Relaxed structures: Pnma IrSi(101) on I4/mmm Ba2ZrO4(001)

4 cells of IrSi(101) on 6 of Ba2ZrO4(001), with [10-1] along [010]; the film is strained by +0.3% and −3.4% in the plane and +1.8% along its normal. The learned potential PET-MAD placed the film on the substrate, for up to three pairs of terminations. DFT then relaxed up to 6 Å on each side of the interface, with the rest of the substrate held and the rest of the film rigid, and the same atoms of each slab alone.

The interface (36 Ba, 48 Ir, 72 O, 48 Si and 18 Zr atoms), relaxed in r2SCAN+rVV10:
222
Lattice="8.3632 0 0 0 12.5449 0 0 0 44.8" pbc="T T F"
O 4.17 0.004 6.768
O 8.352 0.004 6.768
O 4.17 4.186 6.768
O 8.352 4.186 6.768
O 4.17 8.368 6.768
O 8.352 8.368 6.768
Ba 2.094 2.093 6.886
Ba 6.276 2.093 6.886
Ba 2.094 6.275 6.886
Ba 6.276 6.275 6.886
Ba 2.094 10.457 6.886
Ba 6.276 10.457 6.886
Zr 4.179 0.002 8.832
Zr 8.36 0.002 8.832
O 4.175 2.093 8.838
O 8.357 2.093 8.838
O 2.086 4.179 8.835
Zr 4.179 4.184 8.832
O 6.268 4.179 8.835
Zr 8.36 4.184 8.832
O 4.175 6.275 8.838
O 8.357 6.275 8.838
O 2.086 8.36 8.835
Zr 4.179 8.366 8.832
O 6.268 8.36 8.835
Zr 8.36 8.366 8.832
O 4.175 10.457 8.838
O 8.357 10.457 8.838
O 2.086 12.542 8.835
O 6.268 12.542 8.835
Ba 2.088 2.091 10.841
Ba 6.269 2.091 10.841
Ba 2.088 6.273 10.841
Ba 6.269 6.273 10.841
Ba 2.088 10.455 10.841
Ba 6.269 10.455 10.841
O 4.176 0.008 10.982
O 8.358 0.008 10.982
O 4.176 4.19 10.982
O 8.358 4.19 10.982
O 4.176 8.371 10.982
O 8.358 8.371 10.982
O 2.091 2.091 13.445
O 6.272 2.091 13.445
O 2.091 6.272 13.445
O 6.272 6.272 13.445
O 2.091 10.454 13.445
O 6.272 10.454 13.445
Ba 0 0 13.582
Ba 4.182 0 13.582
Ba 0 4.182 13.582
Ba 4.182 4.182 13.582
Ba 0 8.363 13.582
Ba 4.182 8.363 13.582
O 2.091 0 15.564
O 6.272 0 15.564
O 0 2.091 15.564
Zr 2.091 2.091 15.564
O 4.182 2.091 15.564
Zr 6.272 2.091 15.564
O 2.091 4.182 15.564
O 6.272 4.182 15.564
O 0 6.272 15.564
Zr 2.091 6.272 15.564
O 4.182 6.272 15.564
Zr 6.272 6.272 15.564
O 2.091 8.363 15.564
O 6.272 8.363 15.564
O 0 10.454 15.564
Zr 2.091 10.454 15.564
O 4.182 10.454 15.564
Zr 6.272 10.454 15.564
Ba 0 0 17.546
Ba 4.182 0 17.546
Ba 0 4.182 17.546
Ba 4.182 4.182 17.546
Ba 0 8.363 17.546
Ba 4.182 8.363 17.546
O 2.091 2.091 17.683
O 6.272 2.091 17.683
O 2.091 6.272 17.683
O 6.272 6.272 17.683
O 2.091 10.454 17.683
O 6.272 10.454 17.683
O 0.041 8.501 20.045
O 8.329 4.008 20.082
O 0.047 0.049 20.203
O 4.147 0.037 20.233
O 4.169 8.249 20.23
Ba 2.081 2.1 20.329
Ba 6.278 2.112 20.332
O 4.189 4.244 20.26
Ba 6.25 6.246 20.299
Ba 2.118 6.263 20.299
Ba 2.101 10.45 20.315
Ba 6.284 10.443 20.3
O 0.001 6.268 21.98
Zr 0.01 0.006 22.244
Zr 0.002 4.18 22.246
O 2.108 4.181 22.227
Zr 0.026 8.343 22.174
O 6.263 8.346 22.169
O 4.185 10.449 22.223
O 0.034 10.475 22.208
Zr 4.181 -0.001 22.308
O 6.283 0.001 22.274
Zr 4.16 4.178 22.318
O 6.236 4.189 22.285
O 2.13 8.344 22.251
Zr 4.189 8.358 22.293
O 2.092 0.01 22.401
O 4.183 2.087 22.363
O 8.357 2.065 22.355
O 4.182 6.269 22.591
O 8.342 8.252 24.147
Ba 6.389 10.395 24.114
O 0.026 4.376 24.195
Ba 6.468 6.302 24.285
Ba 1.971 2.081 24.429
Ba 6.293 2.156 24.354
Ba 1.89 6.308 24.381
Ba 2.007 10.395 24.352
O 4.297 12.421 24.538
O 4.289 8.785 24.604
O 8.288 12.441 24.571
O 4.073 3.834 24.681
Si 4.378 9.066 26.345
Si 4.412 12.273 26.284
Si 8.265 12.378 26.32
Si 3.985 3.945 26.392
Si 4.354 6.371 26.858
Si 8.159 9.226 27.041
Ir 6.22 10.665 27.131
Ir 6.381 0.915 27.212
Si 7.919 2.903 27.221
Si 8.097 6.093 27.291
Ir 2.14 12.287 27.263
Ir 2.043 3.013 27.441
Ir 6.163 4.664 27.37
Ir 6.258 7.705 27.351
Ir 2.17 9.211 27.378
Ir 2.089 6.081 27.524
Ir 0.222 1.267 28.961
Ir 4.47 2.868 28.967
Ir 0.193 7.788 29.049
Ir 0.163 10.785 28.958
Ir 4.436 12.293 28.987
Si 2.621 1.336 29.076
Ir 0.156 4.443 29.082
Ir 4.45 9.291 29.07
Si 2.577 10.793 29.141
Ir 4.413 6.156 29.19
Si 2.648 4.492 29.257
Si 2.612 7.716 29.252
Si 6.267 1.313 29.612
Si 6.262 10.815 29.627
Si 6.227 4.469 29.805
Si 6.268 7.696 29.817
Si 8.159 2.833 30.775
Si 8.168 6.093 30.779
Si 8.148 9.307 30.815
Si 8.154 12.339 30.788
Si 3.456 2.867 31.205
Si 3.471 12.345 31.212
Si 3.35 6.082 31.334
Si 3.444 9.264 31.26
Ir 1.649 1.304 31.459
Ir 5.847 2.796 31.488
Ir 1.646 4.389 31.467
Ir 5.844 6.081 31.548
Ir 1.618 7.753 31.488
Ir 5.853 9.339 31.526
Ir 1.629 10.844 31.467
Ir 5.861 12.346 31.492
Ir 3.886 1.373 33.188
Ir 8.088 2.94 33.241
Ir 3.886 4.509 33.188
Ir 8.088 6.076 33.241
Ir 3.886 7.646 33.188
Ir 8.088 9.213 33.241
Ir 3.886 10.782 33.188
Ir 8.088 12.349 33.241
Si 6.299 1.376 33.466
Si 6.299 4.512 33.466
Si 6.299 7.648 33.466
Si 6.299 10.784 33.466
Si 1.576 1.369 33.932
Si 1.576 4.505 33.932
Si 1.576 7.642 33.932
Si 1.576 10.778 33.932
Si 3.446 2.941 35.005
Si 3.446 6.077 35.005
Si 3.446 9.213 35.005
Si 3.446 12.35 35.005
Si 7.099 2.938 35.542
Si 7.099 6.074 35.542
Si 7.099 9.21 35.542
Si 7.099 12.347 35.542
Ir 5.241 1.373 35.643
Ir 5.241 4.509 35.643
Ir 5.241 7.646 35.643
Ir 5.241 10.782 35.643
Ir 1.157 2.94 35.707
Ir 1.157 6.076 35.707
Ir 1.157 9.212 35.707
Ir 1.157 12.348 35.707
Ir 7.571 1.368 37.301
Ir 7.571 4.504 37.301
Ir 7.571 7.64 37.301
Ir 7.571 10.776 37.301
Ir 3.443 2.936 37.446
Ir 3.443 6.072 37.446
Ir 3.443 9.209 37.446
Ir 3.443 12.345 37.446
Si 1.552 1.371 37.674
Si 1.552 4.507 37.674
Si 1.552 7.643 37.674
Si 1.552 10.779 37.674
Si 5.289 1.368 38.037
Si 5.289 4.504 38.037
Si 5.289 7.641 38.037
Si 5.289 10.777 38.037

The strained slab of Pnma IrSi(101) alone (48 Ir and 48 Si atoms), relaxed in r2SCAN+rVV10:
96
Lattice="8.3632 0 0 0 12.5449 0 0 0 25.6" pbc="T T F"
Si 4.386 2.931 7.109
Si 4.386 6.068 7.109
Si 4.386 9.204 7.109
Si 4.386 12.34 7.109
Si 8.12 2.932 7.475
Si 8.12 6.068 7.475
Si 8.12 9.204 7.475
Si 8.12 12.34 7.475
Ir 6.24 1.364 7.69
Ir 6.24 4.5 7.69
Ir 6.24 7.636 7.69
Ir 6.24 10.773 7.69
Ir 2.12 2.931 7.86
Ir 2.12 6.067 7.86
Ir 2.12 9.204 7.86
Ir 2.12 12.34 7.86
Ir 0.162 1.364 9.435
Ir 0.162 4.5 9.435
Ir 0.162 7.636 9.435
Ir 0.162 10.772 9.435
Ir 4.451 2.932 9.521
Ir 4.451 6.068 9.521
Ir 4.451 9.204 9.521
Ir 4.451 12.34 9.521
Si 2.595 1.363 9.608
Si 2.595 4.499 9.608
Si 2.595 7.636 9.608
Si 2.595 10.772 9.608
Si 6.248 1.364 10.149
Si 6.248 4.5 10.149
Si 6.248 7.636 10.149
Si 6.248 10.772 10.149
Si 8.128 2.931 11.235
Si 8.128 6.068 11.235
Si 8.128 9.204 11.235
Si 8.128 12.34 11.235
Si 3.407 2.931 11.711
Si 3.407 6.067 11.711
Si 3.407 9.203 11.711
Si 3.407 12.34 11.711
Ir 1.603 1.363 11.896
Ir 1.603 4.499 11.896
Ir 1.603 7.635 11.896
Ir 1.603 10.771 11.896
Ir 5.83 2.931 11.964
Ir 5.83 6.067 11.964
Ir 5.83 9.204 11.964
Ir 5.83 12.34 11.964
Ir 3.856 1.362 13.629
Ir 3.856 4.498 13.629
Ir 3.856 7.635 13.629
Ir 3.856 10.771 13.629
Ir 8.057 2.929 13.682
Ir 8.057 6.066 13.682
Ir 8.057 9.202 13.682
Ir 8.057 12.338 13.682
Si 6.268 1.365 13.907
Si 6.268 4.501 13.907
Si 6.268 7.637 13.907
Si 6.268 10.774 13.907
Si 1.546 1.358 14.373
Si 1.546 4.494 14.373
Si 1.546 7.631 14.373
Si 1.546 10.767 14.373
Si 3.416 2.93 15.447
Si 3.416 6.066 15.447
Si 3.416 9.202 15.447
Si 3.416 12.339 15.447
Si 7.068 2.927 15.984
Si 7.068 6.063 15.984
Si 7.068 9.2 15.984
Si 7.068 12.336 15.984
Ir 5.211 1.362 16.085
Ir 1.127 2.929 16.148
Ir 5.211 4.498 16.085
Ir 1.127 6.065 16.148
Ir 5.211 7.635 16.085
Ir 1.127 9.201 16.148
Ir 5.211 10.771 16.085
Ir 1.127 12.338 16.148
Ir 7.54 1.357 17.743
Ir 7.54 4.493 17.743
Ir 7.54 7.629 17.743
Ir 7.54 10.765 17.743
Ir 3.412 2.925 17.887
Ir 3.412 6.061 17.887
Ir 3.412 9.198 17.887
Ir 3.412 12.334 17.887
Si 1.522 1.36 18.115
Si 1.522 4.496 18.115
Si 1.522 7.632 18.115
Si 1.522 10.768 18.115
Si 5.258 1.357 18.478
Si 5.258 4.493 18.478
Si 5.258 7.63 18.478
Si 5.258 10.766 18.478
